Relaxed structures: Pnma Sb2Se3(101) on Pm-3m BaSnO3(100)

1 cell of Sb2Se3(101) on 4 of BaSnO3(100), with [010] along [010]; the film is strained by +3.3% and −1.3% in the plane and −0.8% along its normal. The learned potential PET-MAD placed the film on the substrate, for up to three pairs of terminations. DFT then relaxed up to 6 Å on each side of the interface, with the rest of the substrate held and the rest of the film rigid, and the same atoms of each slab alone.

The interface (20 Ba, 60 O, 24 Sb, 36 Se and 20 Sn atoms), relaxed in r2SCAN+rVV10:
160
Lattice="4.1233 0 0 0 16.4931 0 0 0 60.48" pbc="T T F"
O 2.059 2.06 7.525
O 2.059 6.183 7.525
O 2.059 10.307 7.525
O 2.059 14.43 7.525
Ba 0.001 -0.001 7.649
Ba 0.001 4.122 7.649
Ba 0.001 8.245 7.649
Ba 0.001 12.369 7.649
O 0 2.06 9.586
Sn 2.061 2.059 9.564
O 2.062 4.122 9.586
O 0 6.183 9.586
Sn 2.061 6.183 9.564
O 2.062 8.245 9.586
O 0 10.306 9.586
Sn 2.061 10.306 9.564
O 2.062 12.368 9.586
O 0 14.43 9.586
Sn 2.061 14.429 9.564
O 2.062 16.491 9.586
O 2.061 2.062 11.635
O 2.061 6.185 11.635
O 2.061 10.309 11.635
O 2.061 14.432 11.635
Ba 4.121 4.12 11.664
Ba 4.121 8.244 11.664
Ba 4.121 12.367 11.664
Ba 4.121 16.49 11.664
O 2.062 0 13.698
O 0 2.062 13.698
Sn 2.062 2.062 13.698
O 2.062 4.123 13.698
O 0 6.185 13.698
Sn 2.062 6.185 13.698
O 2.062 8.246 13.698
O 0 10.308 13.698
Sn 2.062 10.308 13.698
O 2.062 12.37 13.698
O 0 14.431 13.698
Sn 2.062 14.431 13.698
Ba 0 0 15.76
O 2.062 2.062 15.76
Ba 0 4.123 15.76
O 2.062 6.185 15.76
Ba 0 8.246 15.76
O 2.062 10.308 15.76
Ba 0 12.37 15.76
O 2.062 14.431 15.76
O 2.062 0 17.822
O 0 2.062 17.822
Sn 2.062 2.062 17.822
O 2.062 4.123 17.822
O 0 6.185 17.822
Sn 2.062 6.185 17.822
O 2.062 8.246 17.822
O 0 10.308 17.822
Sn 2.062 10.308 17.822
O 2.062 12.37 17.822
O 0 14.431 17.822
Sn 2.062 14.431 17.822
Ba 0 0 19.883
O 2.062 2.062 19.883
Ba 0 4.123 19.883
O 2.062 6.185 19.883
Ba 0 8.246 19.883
O 2.062 10.308 19.883
Ba 0 12.37 19.883
O 2.062 14.431 19.883
O 4.112 2.014 21.889
Sn 2.051 2.078 21.924
O 2.064 4.126 21.888
O 0.018 6.215 21.901
Sn 2.078 6.178 21.936
O 2.072 8.265 21.949
Sn 2.065 10.296 21.942
O 2.058 12.372 21.948
O 0.004 10.339 21.956
Sn 2.049 14.423 21.968
O 4.11 14.399 22.005
O 2.049 16.456 21.963
O 2.025 2.061 23.939
Ba 4.091 0.108 23.956
Ba 0.008 4.127 24.035
O 2.125 6.214 23.968
Ba 0.037 8.148 24.019
O 2.068 10.418 24.035
Ba 4.109 12.331 23.955
O 2.025 14.246 24.141
O 2.025 0.027 25.784
O 0.086 6.197 25.827
O 4.072 2.028 25.864
O 2.052 4.099 25.899
Sn 2.027 2.09 26.024
O 2.111 8.219 25.977
Sn 2.082 10.169 26.043
Sn 2.131 6.122 26.059
Sn 1.985 14.598 26.15
O 0.034 10.447 26.185
O 4.072 13.955 26.257
O 2.154 12.147 26.612
Sb 3.816 12.584 27.835
Se 1.27 1.894 28.649
Se 2.99 6.086 28.614
Se 2.07 14.417 28.735
Sb 1.224 4.619 29.788
Sb 3.027 0.841 30.328
Se 1.419 10.454 30.256
Sb 3.404 8.547 31
Se 3.164 3.246 31.454
Se 1.362 6.648 31.77
Se 3.504 13.365 31.796
Se 1.231 0.189 32.39
Sb 1.475 11.764 32.527
Se 3.401 9.325 33.441
Sb 1.242 2.564 33.482
Sb 1.246 7.028 34.432
Se 3.308 5.288 34.579
Sb 3.306 15.752 34.905
Se 3.307 1.909 35.282
Se 3.307 12.611 35.532
Se 1.245 15.68 36.657
Se 1.248 9.88 36.909
Sb 1.246 12.527 37.283
Se 1.241 6.504 37.616
Sb 3.307 4.77 37.762
Se 1.24 2.474 38.736
Sb 3.306 9.231 38.714
Sb 3.304 0.369 39.329
Se 3.305 11.646 39.639
Se 1.248 15.089 40.078
Se 3.306 5.205 40.402
Se 1.246 8.647 40.836
Sb 1.244 3.429 41.149
Se 3.305 1.319 41.741
Sb 1.242 11.06 41.765
Sb 1.246 15.524 42.715
Se 3.308 13.784 42.862
Sb 3.306 7.755 43.189
Se 3.307 10.405 43.565
Se 3.307 4.614 43.816
Se 1.245 7.683 44.94
Se 1.248 1.883 45.192
Sb 1.246 4.53 45.566
Se 1.241 15 45.899
Sb 3.307 13.266 46.045
Sb 3.306 1.234 46.997
Se 1.24 10.969 47.019
Sb 3.289 8.887 47.626
Se 3.31 3.682 47.866
Se 1.243 7.069 48.372
Se 3.302 13.72 48.697
Se 1.252 0.699 49.029
Sb 1.233 11.952 49.409
Sb 1.245 3.07 50.042
Se 3.304 9.865 50.006
Sb 1.24 7.46 50.958
Se 3.304 5.816 51.406
Sb 3.312 16.208 51.385
Se 3.312 2.329 51.818
Se 1.25 15.698 52.996

The strained slab of Pnma Sb2Se3(101) alone (24 Sb and 36 Se atoms), relaxed in r2SCAN+rVV10:
60
Lattice="4.1233 0 0 0 16.4931 0 0 0 40.32" pbc="T T F"
Se 3.259 4.571 7.384
Se 1.196 1.487 8.582
Sb 1.197 4.09 9.007
Se 1.192 14.461 8.995
Sb 3.252 12.803 9.416
Sb 3.255 0.727 10.355
Se 1.193 10.415 10.389
Sb 3.254 8.327 10.999
Se 3.258 3.092 11.386
Se 1.195 6.549 11.72
Se 3.254 13.22 11.993
Se 1.197 0.099 12.509
Sb 1.184 11.408 12.77
Sb 1.192 2.529 13.413
Se 3.256 9.34 13.375
Sb 1.197 6.993 14.363
Se 3.259 5.253 14.51
Sb 3.256 15.717 14.836
Se 3.258 1.874 15.213
Se 3.257 12.576 15.463
Se 1.196 15.645 16.588
Se 1.198 9.845 16.84
Sb 1.197 12.492 17.213
Se 1.192 6.469 17.546
Sb 3.258 4.734 17.693
Sb 3.256 9.196 18.644
Se 1.191 2.438 18.666
Sb 3.255 0.334 19.26
Se 3.256 11.611 19.57
Se 1.199 15.053 20.009
Se 3.256 5.169 20.332
Se 1.196 8.612 20.766
Sb 1.195 3.394 21.079
Se 3.256 1.284 21.672
Sb 1.192 11.025 21.696
Sb 1.197 15.489 22.646
Se 3.259 13.749 22.793
Sb 3.256 7.72 23.119
Se 3.258 10.37 23.496
Se 3.257 4.578 23.746
Se 1.196 7.647 24.871
Se 1.198 1.848 25.123
Sb 1.197 4.494 25.497
Se 1.192 14.964 25.83
Sb 3.258 13.23 25.976
Sb 3.256 1.198 26.927
Se 1.191 10.934 26.95
Sb 3.24 8.851 27.557
Se 3.261 3.646 27.796
Se 1.194 7.034 28.303
Se 3.252 13.685 28.628
Se 1.203 0.663 28.959
Sb 1.183 11.917 29.34
Se 3.255 9.829 29.936
Sb 1.196 3.034 29.973
Sb 1.191 7.425 30.889
Se 3.254 5.78 31.337
Sb 3.263 16.173 31.316
Se 3.263 2.293 31.749
Se 1.201 15.663 32.926

The interface (20 Ba, 60 O, 24 Sb, 36 Se and 20 Sn atoms), relaxed in r2SCAN+rVV10:
160
Lattice="4.1233 0 0 0 16.4931 0 0 0 60.48" pbc="T T F"
Sn 2.06 2.06 7.212
O 4.122 2.059 7.193
O 2.064 4.122 7.193
Sn 2.06 6.184 7.212
O 4.122 6.182 7.193
O 2.064 8.245 7.193
Sn 2.06 10.307 7.212
O 4.122 10.305 7.193
O 2.064 12.368 7.193
Sn 2.06 14.43 7.212
O 4.122 14.429 7.193
O 2.064 16.491 7.193
O 2.062 2.061 9.238
Ba 4.122 4.12 9.184
O 2.062 6.184 9.238
Ba 4.122 8.243 9.184
O 2.062 10.307 9.238
Ba 4.122 12.366 9.184
O 2.062 14.43 9.238
Ba 4.122 16.49 9.184
O 0.001 2.061 11.294
Sn 2.062 2.06 11.3
O 2.064 4.122 11.294
O 0.001 6.184 11.294
Sn 2.062 6.183 11.3
O 2.064 8.245 11.294
O 0.001 10.308 11.294
Sn 2.062 10.306 11.3
O 2.064 12.368 11.294
O 0.001 14.431 11.294
Sn 2.062 14.43 11.3
O 2.064 16.491 11.294
Ba 0 0 13.354
O 2.062 2.062 13.354
Ba 0 4.123 13.354
O 2.062 6.185 13.354
Ba 0 8.246 13.354
O 2.062 10.308 13.354
Ba 0 12.37 13.354
O 2.062 14.431 13.354
O 2.062 0 15.416
O 0 2.062 15.416
Sn 2.062 2.062 15.416
O 2.062 4.123 15.416
O 0 6.185 15.416
Sn 2.062 6.185 15.416
O 2.062 8.246 15.416
O 0 10.308 15.416
Sn 2.062 10.308 15.416
O 2.062 12.37 15.416
O 0 14.431 15.416
Sn 2.062 14.431 15.416
Ba 0 0 17.478
O 2.062 2.062 17.478
Ba 0 4.123 17.478
O 2.062 6.185 17.478
Ba 0 8.246 17.478
O 2.062 10.308 17.478
Ba 0 12.37 17.478
O 2.062 14.431 17.478
O 2.062 0 19.539
O 0 2.062 19.539
Sn 2.062 2.062 19.539
O 2.062 4.123 19.539
O 0 6.185 19.539
Sn 2.062 6.185 19.539
O 2.062 8.246 19.539
O 0 10.308 19.539
Sn 2.062 10.308 19.539
O 2.062 12.37 19.539
O 0 14.431 19.539
Sn 2.062 14.431 19.539
O 2.054 2.061 21.593
Ba 4.122 4.126 21.575
O 2.064 6.194 21.595
Ba 0.006 8.256 21.58
O 2.071 10.314 21.608
Ba 0.006 12.366 21.589
O 2.066 14.424 21.6
Ba 4.122 16.491 21.583
O 2.062 0.002 23.647
O 4.109 2.07 23.632
O 2.065 4.134 23.63
O 0.006 6.207 23.635
O 2.073 8.256 23.646
O 0.008 14.421 23.643
Sn 2.051 2.066 23.663
Sn 2.069 6.196 23.666
O 0.019 10.309 23.679
Sn 2.08 10.311 23.699
O 2.071 12.363 23.673
Sn 2.07 14.429 23.676
Ba 0.021 4.161 25.563
Ba 0.015 8.24 25.592
Ba 0.027 12.394 25.628
Ba 0 16.483 25.6
O 1.989 2.08 25.693
O 2.064 6.2 25.704
O 2.075 14.425 25.709
O 2.096 10.279 25.753
Se 3.467 2.183 28.19
Se 1.415 15.424 28.897
Se 1.174 11.861 29.165
Sb 3.222 10.167 29.49
Sb 1.391 1.473 29.728
Se 1.273 7.716 30.553
Sb 3.641 14.526 30.649
Sb 3.325 5.653 31.237
Se 3.466 0.347 31.801
Se 1.284 3.893 32.032
Se 3.31 10.551 32.087
Se 1.373 13.845 32.798
Sb 1.275 8.753 32.923
Se 3.331 6.718 33.591
Sb 1.352 16.265 33.744
Sb 1.356 4.236 34.694
Se 3.418 2.495 34.841
Sb 3.416 12.96 35.167
Se 3.417 15.61 35.544
Se 3.417 9.818 35.794
Se 1.355 12.887 36.919
Se 1.358 7.088 37.171
Sb 1.356 9.734 37.545
Se 1.351 3.711 37.878
Sb 3.417 1.977 38.024
Sb 3.416 6.438 38.976
Se 1.35 16.174 38.998
Sb 3.414 14.069 39.591
Se 3.415 8.854 39.901
Se 1.358 12.296 40.34
Se 3.416 2.412 40.664
Se 1.356 5.855 41.098
Sb 1.354 0.636 41.411
Sb 1.352 8.268 42.027
Se 3.415 15.02 42.003
Sb 1.356 12.732 42.978
Se 3.418 10.991 43.124
Sb 3.416 4.963 43.451
Se 3.417 7.612 43.828
Se 3.417 1.821 44.078
Se 1.355 4.89 45.203
Se 1.358 15.584 45.454
Sb 1.356 1.737 45.828
Se 1.351 12.207 46.161
Sb 3.417 10.473 46.308
Se 1.35 8.177 47.281
Sb 3.416 14.934 47.259
Sb 3.399 6.094 47.888
Se 3.42 0.889 48.128
Se 1.353 4.276 48.634
Se 3.412 10.928 48.959
Se 1.362 14.399 49.291
Sb 1.343 9.16 49.671
Sb 1.355 0.277 50.304
Se 3.414 7.072 50.268
Sb 1.35 4.668 51.221
Sb 3.422 13.416 51.647
Se 3.414 3.023 51.669
Se 3.422 16.029 52.08
Se 1.36 12.906 53.258
